Relaxed structures from a DFT study of Si on As's site at the As core of the Frank partial of vacancy type in GaAs (F-43m)

They can include metastable forms and reference structures, such as a clean host or a free molecule. Learned potentials proposed many of the starting structures, and made any amorphous part.

The defect in the dipole's cell (As307Ga308Si, charge -1), relaxed in r2SCAN:
616
Lattice="21.3215 -21.2769 -1.8854 20.0624 21.2769 1.9412 0 0 16.0337" pbc="T T T"
Ga 26.294 -11.046 0.037
As 26.295 -8.587 0.037
Ga 28.541 -7.616 0.017
As 33.07 -7.457 0.04
Ga 7.865 -6.638 0.042
As 21.711 -5.309 0.047
As 28.514 -5.207 0.027
As 14.845 -4.947 0.048
Ga 24.011 -4.545 0.04
As 7.915 -4.173 0.029
Ga 30.557 -3.881 0.041
Ga 10.279 -3.615 -0.046
Ga 3.352 -2.959 0.032
As 24.104 -2.11 0.037
Ga 29.543 -1.699 0.039
Ga 26.366 -1.224 0.024
As 3.493 -0.475 0.046
As 19.102 -18.344 0.093
Ga 21.49 -17.582 0.098
As 21.584 -15.119 0.076
Ga 23.944 -14.343 0.068
Ga 16.946 -14.099 0.077
As 23.972 -11.878 0.054
As 17.002 -11.634 0.067
Ga 19.349 -10.947 0.064
Ga 12.431 -10.395 0.075
As 19.381 -8.497 0.057
As 12.447 -7.942 0.084
Ga 21.703 -7.754 0.05
Ga 14.814 -7.377 0.053
Ga 35.274 -6.265 0.058
Ga 17.19 -4.317 0.051
As 35.28 -3.737 0.054
Ga 37.637 -2.853 0.059
As 17.24 -1.899 0.074
Ga 19.554 -1.168 0.057
As 37.708 -0.356 0.052
Ga 9.469 7.581 1.819
As 14.093 7.639 1.941
As 9.529 10.039 1.895
Ga 11.688 11.329 1.924
Ga 27.468 -14.3 2.048
Ga 29.689 -10.621 2.037
As 29.762 -8.158 2.043
Ga 25.155 -7.77 2.043
Ga 31.896 -6.787 2.049
As 25.155 -5.318 2.041
Ga 27.413 -4.387 2.03
As 31.891 -4.276 2.045
Ga 13.724 -4.005 2.018
As 4.503 -3.838 2.034
Ga 6.894 -3.168 2.034
As 27.731 -1.955 2.032
As 13.645 -1.595 2.007
Ga 22.992 -1.249 2.044
Ga 16.043 -1.044 2.045
As 7.172 -0.66 2.028
As 34.066 -0.306 2.043
Ga 4.815 0.311 2.026
Ga 31.875 0.994 2.031
As 22.992 1.178 2.043
Ga 25.298 1.954 2.033
Ga 18.464 2.088 2.048
As 4.957 2.812 2.026
As 32.156 3.477 2.022
Ga 7.37 3.582 2.037
Ga 34.54 4.033 2.025
As 25.304 4.362 2.025
Ga 27.647 4.93 2.021
Ga 20.827 5.298 2.034
As 7.365 6.171 1.953
As 34.652 6.52 2.013
As 27.726 7.363 2.007
As 20.846 7.74 1.999
Ga 30.104 7.869 2.008
Ga 23.158 8.479 2.001
Ga 16.334 8.573 1.974
As 30.126 10.325 1.999
As 23.187 10.922 1.986
As 16.307 11.019 1.959
Ga 25.526 11.605 1.991
Ga 18.61 11.861 1.971
As 25.562 14.051 1.979
As 18.635 14.319 1.96
Ga 20.975 15.102 1.97
As 21.042 17.562 1.962
As 22.672 -18.41 2.109
Ga 17.935 -17.49 2.096
As 25.121 -15.153 2.076
As 18.063 -15.011 2.081
Ga 20.425 -14.278 2.08
As 20.482 -11.814 2.067
As 27.479 -11.794 2.05
As 13.548 -11.331 2.068
Ga 22.819 -11.047 2.059
Ga 15.9 -10.711 2.069
As 22.844 -8.588 2.052
As 15.924 -8.261 2.064
As 8.964 -7.559 2.053
Ga 18.27 -7.614 2.059
Ga 11.314 -6.942 2.057
As 18.293 -5.178 2.058
As 11.329 -4.46 2.057
Ga 20.607 -4.451 2.051
Ga 34.055 -2.937 2.052
As 20.685 -2.015 2.051
Ga 38.949 0.453 2.054
As 16.18 1.346 2.08
As 18.543 4.52 2.054
Ga 13.982 5.238 2.151
As 11.553 4.74 2.608
As 12.668 1.538 3.301
As 10.851 6.896 3.69
Ga 12.905 8.279 3.923
As 12.895 10.712 3.936
As 12.448 -7.927 4.036
Ga 28.517 -7.582 4.039
As 28.502 -5.184 4.042
As 14.825 -4.897 4.043
Ga 24.015 -4.547 4.046
Ga 30.557 -3.879 4.047
Ga 3.352 -2.962 4.031
As 24.105 -2.113 4.048
As 17.224 -1.886 4.034
Ga 29.543 -1.698 4.022
Ga 19.541 -1.161 4.039
Ga 26.368 -1.229 4.045
As 3.498 -0.479 4.005
Ga 1.161 0.394 4
As 30.537 0.499 4.04
Ga 35.358 0.515 4.039
As 26.403 1.151 4.045
Ga 21.847 2.017 4.039
Ga 14.907 2.096 4.039
As 35.615 3.048 4.033
Ga 3.742 3.645 4.008
As 28.738 4.12 4.043
As 21.919 4.451 4.042
Ga 31.125 4.482 4.039
Ga 24.223 5.192 4.046
As 31.212 6.941 4.018
Ga 33.576 7.486 4.019
As 24.274 7.623 4.005
As 17.435 7.771 3.998
Ga 26.613 8.279 3.99
Ga 19.73 8.58 4.004
As 26.645 10.713 3.988
As 19.747 11.03 3.981
Ga 29.019 11.259 4
Ga 15.133 11.769 3.961
Ga 22.072 11.794 3.987
As 15.148 14.248 3.951
As 22.118 14.251 3.976
Ga 24.472 14.967 3.984
Ga 17.465 15.127 3.962
As 17.501 17.597 3.952
Ga 19.87 18.397 3.961
As 19.966 20.874 3.952
As 19.102 -18.345 4.105
Ga 21.489 -17.585 4.112
As 21.582 -15.122 4.088
Ga 23.941 -14.346 4.082
Ga 16.945 -14.105 4.082
As 23.965 -11.88 4.067
As 17.003 -11.639 4.07
Ga 26.281 -11.046 4.054
Ga 19.349 -10.948 4.069
Ga 12.439 -10.381 4.056
As 26.287 -8.584 4.05
As 19.382 -8.498 4.061
Ga 21.705 -7.755 4.056
As 33.076 -7.471 4.052
Ga 14.808 -7.338 4.058
Ga 7.859 -6.632 4.057
Ga 35.275 -6.267 4.065
As 21.713 -5.31 4.052
Ga 17.179 -4.304 4.057
As 7.901 -4.163 4.062
As 35.279 -3.738 4.054
Ga 37.636 -2.852 4.067
As 37.707 -0.355 4.056
As 19.545 1.269 4.069
As 8.551 2.611 4.073
As 15.158 4.489 4.114
Ga 17.416 5.333 4.052
Ga 10.27 -3.625 4.167
Ga 12.695 -0.663 4.155
Ga 8.248 0.11 4.157
Ga 11.04 3.036 4.323
As 10.351 -1.216 4.818
Ga 28.617 1.83 4.798
Ga 9.569 7.315 5.818
As 7.353 6.138 5.92
As 9.602 9.871 5.851
Ga 11.687 11.306 5.939
As 27.493 -11.809 6.048
Ga 29.723 -10.672 5.975
As 29.776 -8.191 6.015
Ga 31.893 -6.786 6.049
Ga 27.411 -4.377 6.048
As 4.467 -3.852 6.044
As 20.656 -2.023 6.048
As 27.75 -1.949 6.045
Ga 22.968 -1.259 6.046
Ga 4.661 0.335 6.037
Ga 31.935 0.873 6.041
As 22.942 1.168 6.039
Ga 25.221 1.913 6.034
As 4.944 2.817 6.013
As 32.153 3.414 6.031
Ga 7.375 3.587 6.038
Ga 34.526 4.024 6.036
As 25.347 4.342 6.03
Ga 27.674 5.064 6.026
Ga 20.804 5.289 6.045
As 34.65 6.512 6.026
As 13.992 7.524 5.961
As 27.713 7.461 6.014
As 20.857 7.732 6.004
Ga 30.108 7.889 6.015
Ga 16.247 8.51 5.992
Ga 23.167 8.48 6.007
As 30.135 10.342 6.006
As 23.188 10.921 5.993
As 16.283 10.976 5.972
Ga 25.532 11.586 5.998
Ga 18.59 11.84 5.981
As 25.562 14.039 5.991
As 18.626 14.304 5.969
Ga 20.967 15.094 5.976
As 21.04 17.556 5.966
As 22.684 -18.408 6.12
Ga 17.932 -17.49 6.104
As 25.139 -15.152 6.085
As 18.06 -15.011 6.089
Ga 20.421 -14.277 6.088
Ga 27.501 -14.319 6.064
As 20.479 -11.814 6.075
As 13.538 -11.311 6.073
Ga 22.815 -11.045 6.069
Ga 15.898 -10.718 6.068
As 22.843 -8.587 6.061
As 15.921 -8.272 6.052
Ga 25.152 -7.765 6.054
As 8.973 -7.572 6.059
Ga 18.267 -7.62 6.062
Ga 11.358 -7.083 6.07
As 25.155 -5.314 6.051
As 18.288 -5.186 6.054
As 11.412 -4.659 6.071
Ga 20.602 -4.457 6.053
As 31.89 -4.271 6.052
Ga 13.752 -4.011 6.074
Ga 6.835 -3.166 6.064
Ga 34.07 -2.953 6.059
As 13.85 -1.578 6.109
Ga 16.194 -1.023 6.07
As 6.916 -0.64 6.089
As 34.126 -0.337 6.052
Ga 38.957 0.451 6.062
As 16.052 1.378 6.109
Ga 18.38 2.104 6.068
As 18.506 4.532 6.074
Ga 13.894 5.072 6.103
As 12.089 3.451 6.459
As 10.379 -1.184 7.339
Ga 28.617 1.831 7.27
As 10.708 6.874 7.888
Ga 28.54 -7.614 8.032
As 28.513 -5.206 8.042
As 7.917 -4.171 8.046
Ga 10.282 -3.613 7.975
Ga 3.35 -2.959 8.049
As 24.106 -2.111 8.045
Ga 26.367 -1.224 8.036
Ga 8.328 0.209 7.969
Ga 1.155 0.396 8.039
As 30.534 0.5 8.039
As 26.404 1.156 8.028
As 19.575 1.256 8.037
Ga 21.869 2.014 8.049
As 35.614 3.045 8.04
Ga 3.763 3.647 8.015
As 28.738 4.125 8.013
As 21.927 4.448 8.04
Ga 31.126 4.484 8.019
Ga 24.229 5.191 8.016
As 31.213 6.942 8.018
Ga 33.572 7.5 8.023
As 24.271 7.621 8.016
As 17.447 7.776 7.992
Ga 12.833 8.203 7.961
Ga 26.61 8.275 8.035
Ga 19.739 8.58 7.998
As 12.876 10.665 7.952
As 26.64 10.707 8.013
As 19.749 11.029 7.987
Ga 29.011 11.251 8.009
Ga 15.112 11.754 7.968
Ga 22.072 11.791 7.994
As 15.142 14.241 7.96
As 22.11 14.245 7.984
Ga 24.459 14.957 7.989
Ga 17.462 15.125 7.969
As 17.502 17.597 7.96
Ga 19.875 18.4 7.968
As 19.99 20.878 7.96
As 19.101 -18.343 8.111
Ga 21.488 -17.581 8.116
As 21.584 -15.118 8.093
Ga 23.944 -14.341 8.085
Ga 16.946 -14.099 8.09
As 23.972 -11.877 8.071
As 17.002 -11.635 8.076
Ga 26.293 -11.046 8.055
Ga 19.348 -10.948 8.077
Ga 12.431 -10.399 8.09
As 26.294 -8.586 8.054
As 19.381 -8.498 8.066
As 12.449 -7.947 8.097
Ga 21.703 -7.755 8.063
As 33.071 -7.458 8.06
Ga 14.819 -7.392 8.061
Ga 7.866 -6.638 8.058
Ga 35.274 -6.265 8.076
As 21.712 -5.31 8.057
As 14.853 -4.966 8.051
Ga 24.012 -4.545 8.053
Ga 17.196 -4.327 8.066
Ga 30.557 -3.881 8.056
As 35.279 -3.737 8.072
Ga 37.637 -2.853 8.076
As 17.25 -1.91 8.081
Ga 29.543 -1.699 8.055
Ga 19.562 -1.174 8.07
Ga 12.716 -0.593 8.072
As 3.487 -0.475 8.063
As 37.707 -0.356 8.069
Ga 35.358 0.513 8.064
As 8.588 2.815 8.066
As 15.113 4.521 8.143
Ga 17.388 5.344 8.088
Ga 14.971 2.112 8.211
Ga 10.749 4.377 8.248
As 12.615 1.737 8.853
Ga 9.474 7.567 9.844
As 9.534 10.028 9.916
Ga 11.689 11.328 9.948
Ga 29.686 -10.619 10.049
Ga 27.411 -4.386 10.045
Ga 6.892 -3.171 10.049
As 27.729 -1.954 10.047
As 13.714 -1.727 10.047
As 7.16 -0.66 10.039
Ga 4.806 0.312 10.041
Ga 31.874 0.995 10.048
As 23.008 1.176 10.048
Ga 25.309 1.954 10.044
As 4.959 2.813 10.037
As 32.156 3.478 10.039
Ga 34.54 4.033 10.042
As 25.306 4.361 10.04
Ga 27.649 4.929 10.037
Ga 20.833 5.3 10.044
As 7.362 6.172 9.974
As 34.651 6.52 10.028
As 27.727 7.362 10.023
As 14.089 7.646 9.965
As 20.848 7.741 10.014
Ga 30.105 7.867 10.024
Ga 23.16 8.48 10.016
Ga 16.334 8.574 9.992
As 30.126 10.323 10.015
As 23.188 10.923 10.002
As 16.306 11.019 9.977
Ga 25.527 11.605 10.007
Ga 18.61 11.861 9.987
As 25.563 14.052 9.995
As 18.635 14.318 9.977
Ga 20.974 15.101 9.986
As 21.041 17.561 9.979
As 22.674 -18.409 10.124
Ga 17.934 -17.489 10.113
As 25.121 -15.153 10.094
As 18.062 -15.01 10.097
Ga 20.424 -14.277 10.097
Ga 27.468 -14.301 10.071
As 20.48 -11.813 10.083
As 27.477 -11.794 10.068
As 13.549 -11.336 10.084
Ga 22.818 -11.046 10.076
Ga 15.903 -10.722 10.082
As 22.843 -8.588 10.068
As 15.93 -8.277 10.072
As 29.761 -8.156 10.057
Ga 25.153 -7.769 10.059
As 8.961 -7.567 10.069
Ga 18.275 -7.625 10.073
Ga 11.312 -6.963 10.073
Ga 31.894 -6.784 10.066
As 25.153 -5.317 10.057
As 18.303 -5.191 10.068
As 11.328 -4.482 10.074
Ga 20.615 -4.457 10.064
As 31.889 -4.273 10.062
Ga 13.739 -4.119 10.054
As 4.502 -3.838 10.05
Ga 34.054 -2.936 10.069
As 20.701 -2.022 10.06
Ga 23.004 -1.251 10.056
Ga 16.09 -1.08 10.075
As 34.065 -0.305 10.06
Ga 38.948 0.453 10.072
As 16.269 1.311 10.086
Ga 18.534 2.09 10.063
Ga 7.373 3.587 10.052
As 18.549 4.52 10.062
Ga 13.99 5.249 10.177
As 11.569 4.721 10.647
As 12.772 1.481 11.393
As 10.851 6.88 11.724
Ga 3.351 -2.963 12.047
Ga 29.541 -1.697 12.037
As 3.494 -0.48 12.021
Ga 1.159 0.394 12.017
Ga 15.067 2.112 12.021
Ga 3.746 3.645 12.024
As 31.211 6.938 12.035
Ga 33.575 7.483 12.036
As 24.276 7.624 12.02
As 17.442 7.774 12.014
Ga 12.906 8.267 11.957
Ga 26.613 8.278 12.006
Ga 19.735 8.583 12.02
As 12.895 10.704 11.959
As 26.643 10.711 12.005
As 19.749 11.032 11.998
Ga 29.017 11.252 12.016
Ga 15.131 11.766 11.981
Ga 22.074 11.795 12.004
As 15.148 14.246 11.968
As 22.118 14.251 11.993
Ga 24.472 14.967 12.001
Ga 17.465 15.126 11.979
As 17.5 17.596 11.969
Ga 19.868 18.397 11.978
As 19.963 20.874 11.97
As 19.103 -18.344 12.121
Ga 21.491 -17.585 12.129
As 21.581 -15.121 12.105
Ga 23.94 -14.346 12.099
Ga 16.945 -14.105 12.1
As 23.963 -11.88 12.084
As 17.002 -11.641 12.089
Ga 26.279 -11.045 12.071
Ga 19.349 -10.95 12.088
Ga 12.437 -10.391 12.073
As 26.284 -8.583 12.067
As 19.382 -8.5 12.08
As 12.451 -7.939 12.054
Ga 21.706 -7.756 12.074
Ga 28.514 -7.58 12.053
As 33.075 -7.469 12.068
Ga 14.821 -7.386 12.08
Ga 7.858 -6.637 12.073
Ga 35.275 -6.266 12.081
As 21.715 -5.311 12.071
As 28.498 -5.182 12.058
As 14.854 -4.958 12.069
Ga 24.016 -4.547 12.064
Ga 17.199 -4.331 12.072
As 7.9 -4.168 12.077
Ga 30.554 -3.878 12.063
As 35.279 -3.737 12.071
Ga 37.636 -2.852 12.084
As 24.108 -2.113 12.067
As 17.265 -1.915 12.053
Ga 19.575 -1.173 12.054
Ga 26.37 -1.229 12.063
Ga 12.716 -0.808 12.104
As 37.706 -0.354 12.074
As 30.535 0.5 12.057
Ga 35.358 0.516 12.056
As 26.401 1.152 12.064
As 19.6 1.257 12.077
Ga 21.887 2.017 12.052
As 8.554 2.593 12.071
As 35.615 3.049 12.051
As 28.737 4.119 12.061
As 15.183 4.504 12.129
As 21.925 4.452 12.054
Ga 31.123 4.481 12.056
Ga 24.227 5.194 12.061
Ga 17.441 5.339 12.065
Ga 10.27 -3.645 12.179
Ga 8.233 0.101 12.162
Ga 11.048 3.004 12.349
As 10.35 -1.227 12.805
Ga 28.614 1.829 12.819
Ga 9.56 7.329 13.84
As 7.355 6.13 13.938
As 9.596 9.881 13.866
Ga 29.717 -10.665 13.989
As 29.774 -8.186 14.03
As 4.949 2.814 14.025
As 32.153 3.414 14.048
As 25.345 4.342 14.048
Ga 27.672 5.062 14.044
As 34.649 6.512 14.043
As 14.002 7.487 13.98
As 27.711 7.459 14.031
As 20.863 7.735 14.02
Ga 30.106 7.885 14.033
Ga 16.245 8.501 14.009
Ga 23.171 8.482 14.023
As 30.133 10.337 14.023
As 23.19 10.923 14.01
As 16.283 10.97 13.988
Ga 11.686 11.309 13.956
Ga 25.533 11.586 14.015
Ga 18.59 11.838 13.998
As 25.562 14.038 14.008
As 18.625 14.302 13.986
Ga 20.967 15.093 13.993
As 21.039 17.556 13.982
As 22.688 -18.408 14.136
Ga 17.933 -17.489 14.121
As 25.139 -15.154 14.101
As 18.06 -15.01 14.108
Ga 20.421 -14.277 14.106
Ga 27.501 -14.322 14.079
As 20.479 -11.813 14.094
As 27.492 -11.811 14.063
As 13.538 -11.312 14.092
Ga 22.815 -11.045 14.087
Ga 15.899 -10.724 14.093
As 22.843 -8.586 14.08
As 15.925 -8.281 14.086
Ga 25.152 -7.764 14.072
As 8.972 -7.575 14.076
Ga 18.269 -7.624 14.085
Ga 11.358 -7.091 14.085
Ga 31.892 -6.783 14.064
As 25.154 -5.313 14.071
As 18.293 -5.191 14.082
As 11.414 -4.668 14.086
Ga 20.606 -4.459 14.075
Ga 27.411 -4.378 14.067
As 31.889 -4.268 14.068
Ga 13.763 -4.055 14.073
As 4.466 -3.853 14.059
Ga 6.834 -3.173 14.08
Ga 34.07 -2.952 14.076
As 20.664 -2.025 14.076
As 27.749 -1.949 14.066
As 13.888 -1.633 14.064
Ga 22.974 -1.259 14.069
Ga 16.223 -1.041 14.069
As 6.918 -0.649 14.102
As 34.126 -0.336 14.069
Ga 4.664 0.332 14.05
Ga 38.957 0.452 14.079
Ga 31.934 0.873 14.059
As 22.945 1.168 14.068
As 16.14 1.362 14.086
Ga 25.223 1.913 14.059
Ga 18.446 2.104 14.062
Ga 7.385 3.569 14.057
Ga 34.525 4.023 14.053
As 18.523 4.534 14.089
Ga 13.894 5.024 14.134
Ga 20.816 5.293 14.06
Si 12.048 3.471 14.474
As 10.375 -1.201 15.328
Ga 28.615 1.831 15.292
Ga 12.721 -0.547 15.92
As 10.713 6.901 15.901
Ga 8.324 0.208 15.981
Ga 3.769 3.644 16.031
As 28.737 4.126 16.031
Ga 31.125 4.483 16.037
Ga 24.227 5.191 16.035
As 31.212 6.941 16.036
Ga 33.572 7.499 16.041
As 24.27 7.621 16.034
As 17.46 7.79 16.008
Ga 12.845 8.206 15.968
Ga 19.749 8.589 16.015
As 12.881 10.666 15.963
As 26.638 10.706 16.031
As 19.753 11.034 16.004
Ga 29.01 11.249 16.026
Ga 15.114 11.755 15.982
Ga 22.075 11.794 16.011
As 15.143 14.242 15.975
As 22.11 14.247 16.001
Ga 24.459 14.957 16.006
Ga 17.462 15.125 15.986
As 17.502 17.598 15.976
Ga 19.876 18.4 15.985
As 19.99 20.878 15.977
Ga 1.159 0.396 16.056
As 30.534 0.5 16.057
Ga 35.359 0.514 16.081
As 26.402 1.156 16.053
As 19.565 1.261 16.071
Ga 21.861 2.015 16.076
Ga 15.026 2.141 16.132
As 8.578 2.796 16.091
As 35.615 3.045 16.058
As 21.925 4.45 16.062
Ga 17.416 5.363 16.106
Ga 26.609 8.274 16.052
As 12.626 1.865 16.194
Ga 10.744 4.403 16.244
As 15.157 4.543 16.16
